Relaxed structures: P6/mmm TaB2(0001) on F-43m ZnSe(110)

11 cells of TaB2(0001) on 4 of ZnSe(110), with [5-4-10] along [1-10]; the film is strained by +3.1% and −3.4% in the plane and +0.3% along its normal. The learned potential PET-MAD placed the film on the substrate, for up to three pairs of terminations. DFT then relaxed up to 6 Å on each side of the interface, with the rest of the substrate held and the rest of the film rigid, and the same atoms of each slab alone.

The strained slab of P6/mmm TaB2(0001) alone (88 B and 44 Ta atoms), relaxed in r2SCAN+rVV10:
132
Lattice="7.9828 0 0 0 11.2894 0 0 0 25.6" pbc="T T F"
Ta 1.692 0.579 7.117
Ta 6.771 1.606 7.117
Ta 3.869 2.632 7.117
Ta 0.966 3.658 7.117
Ta 6.046 4.685 7.117
Ta 3.143 5.711 7.117
Ta 0.24 6.737 7.117
Ta 5.32 7.764 7.117
Ta 2.417 8.79 7.117
Ta 7.497 9.816 7.117
Ta 4.594 10.843 7.117
B 7.977 0.241 8.627
B 3.389 0.918 8.627
B 5.074 1.267 8.627
B 0.486 1.944 8.627
B 2.172 2.294 8.627
B 5.566 2.971 8.627
B 7.252 3.32 8.627
B 2.663 3.997 8.627
B 4.349 4.346 8.627
B 7.743 5.023 8.627
B 1.446 5.373 8.627
B 4.84 6.049 8.627
B 6.526 6.399 8.627
B 1.937 7.076 8.627
B 3.623 7.425 8.627
B 7.017 8.102 8.627
B 0.72 8.451 8.627
B 4.114 9.128 8.627
B 5.8 9.478 8.627
B 1.211 10.155 8.627
B 2.897 10.504 8.627
B 6.291 11.181 8.627
Ta 1.692 0.579 10.297
Ta 6.771 1.606 10.297
Ta 3.869 2.632 10.297
Ta 0.966 3.658 10.297
Ta 6.046 4.685 10.297
Ta 3.143 5.711 10.297
Ta 0.24 6.737 10.297
Ta 5.32 7.763 10.297
Ta 2.417 8.79 10.297
Ta 7.497 9.816 10.297
Ta 4.595 10.843 10.297
B -0.001 0.239 11.954
B 3.384 0.92 11.953
B 5.079 1.266 11.954
B 0.481 1.946 11.953
B 2.176 2.292 11.954
B 5.561 2.972 11.953
B 7.256 3.318 11.954
B 2.658 3.998 11.953
B 4.354 4.345 11.954
B 7.738 5.025 11.953
B 1.451 5.371 11.954
B 4.835 6.051 11.953
B 6.531 6.397 11.954
B 1.932 7.077 11.953
B 3.628 7.423 11.954
B 7.012 8.104 11.953
B 0.725 8.45 11.954
B 4.11 9.13 11.953
B 5.805 9.476 11.954
B 1.207 10.156 11.953
B 2.902 10.502 11.954
B 6.287 11.183 11.953
Ta 1.692 0.58 13.613
Ta 6.772 1.606 13.613
Ta 3.869 2.632 13.613
Ta 0.966 3.659 13.613
Ta 6.046 4.685 13.613
Ta 3.143 5.711 13.613
Ta 0.24 6.737 13.613
Ta 5.32 7.764 13.613
Ta 2.417 8.79 13.613
Ta 7.497 9.816 13.613
Ta 4.595 10.843 13.613
B 7.98 0.24 15.256
B 3.385 0.917 15.255
B 5.077 1.266 15.256
B 0.482 1.944 15.255
B 2.174 2.292 15.256
B 5.562 2.97 15.255
B 7.254 3.319 15.256
B 2.659 3.996 15.255
B 4.351 4.345 15.256
B 7.739 5.023 15.255
B 1.449 5.371 15.256
B 4.836 6.049 15.255
B 6.529 6.398 15.256
B 1.933 7.075 15.255
B 3.626 7.424 15.256
B 7.013 8.101 15.255
B 0.723 8.45 15.256
B 4.111 9.128 15.255
B 5.803 9.477 15.256
B 1.208 10.154 15.255
B 2.9 10.503 15.256
B 6.288 11.18 15.255
Ta 1.692 0.577 16.896
Ta 6.772 1.603 16.896
Ta 3.87 2.629 16.896
Ta 0.967 3.655 16.896
Ta 6.047 4.682 16.896
Ta 3.144 5.708 16.896
Ta 0.241 6.734 16.896
Ta 5.321 7.761 16.896
Ta 2.418 8.787 16.896
Ta 7.498 9.813 16.896
Ta 4.595 10.84 16.896
B 7.977 0.239 18.529
B 3.391 0.915 18.529
B 5.074 1.265 18.529
B 0.488 1.942 18.529
B 2.171 2.291 18.529
B 5.568 2.968 18.529
B 7.251 3.318 18.529
B 2.665 3.994 18.529
B 4.348 4.344 18.529
B 7.745 5.021 18.529
B 1.445 5.37 18.529
B 4.842 6.047 18.529
B 6.525 6.396 18.529
B 1.939 7.073 18.529
B 3.623 7.423 18.529
B 7.019 8.099 18.529
B 0.72 8.449 18.529
B 4.116 9.126 18.529
B 5.8 9.475 18.529
B 1.214 10.152 18.529
B 2.897 10.502 18.529
B 6.293 11.178 18.529
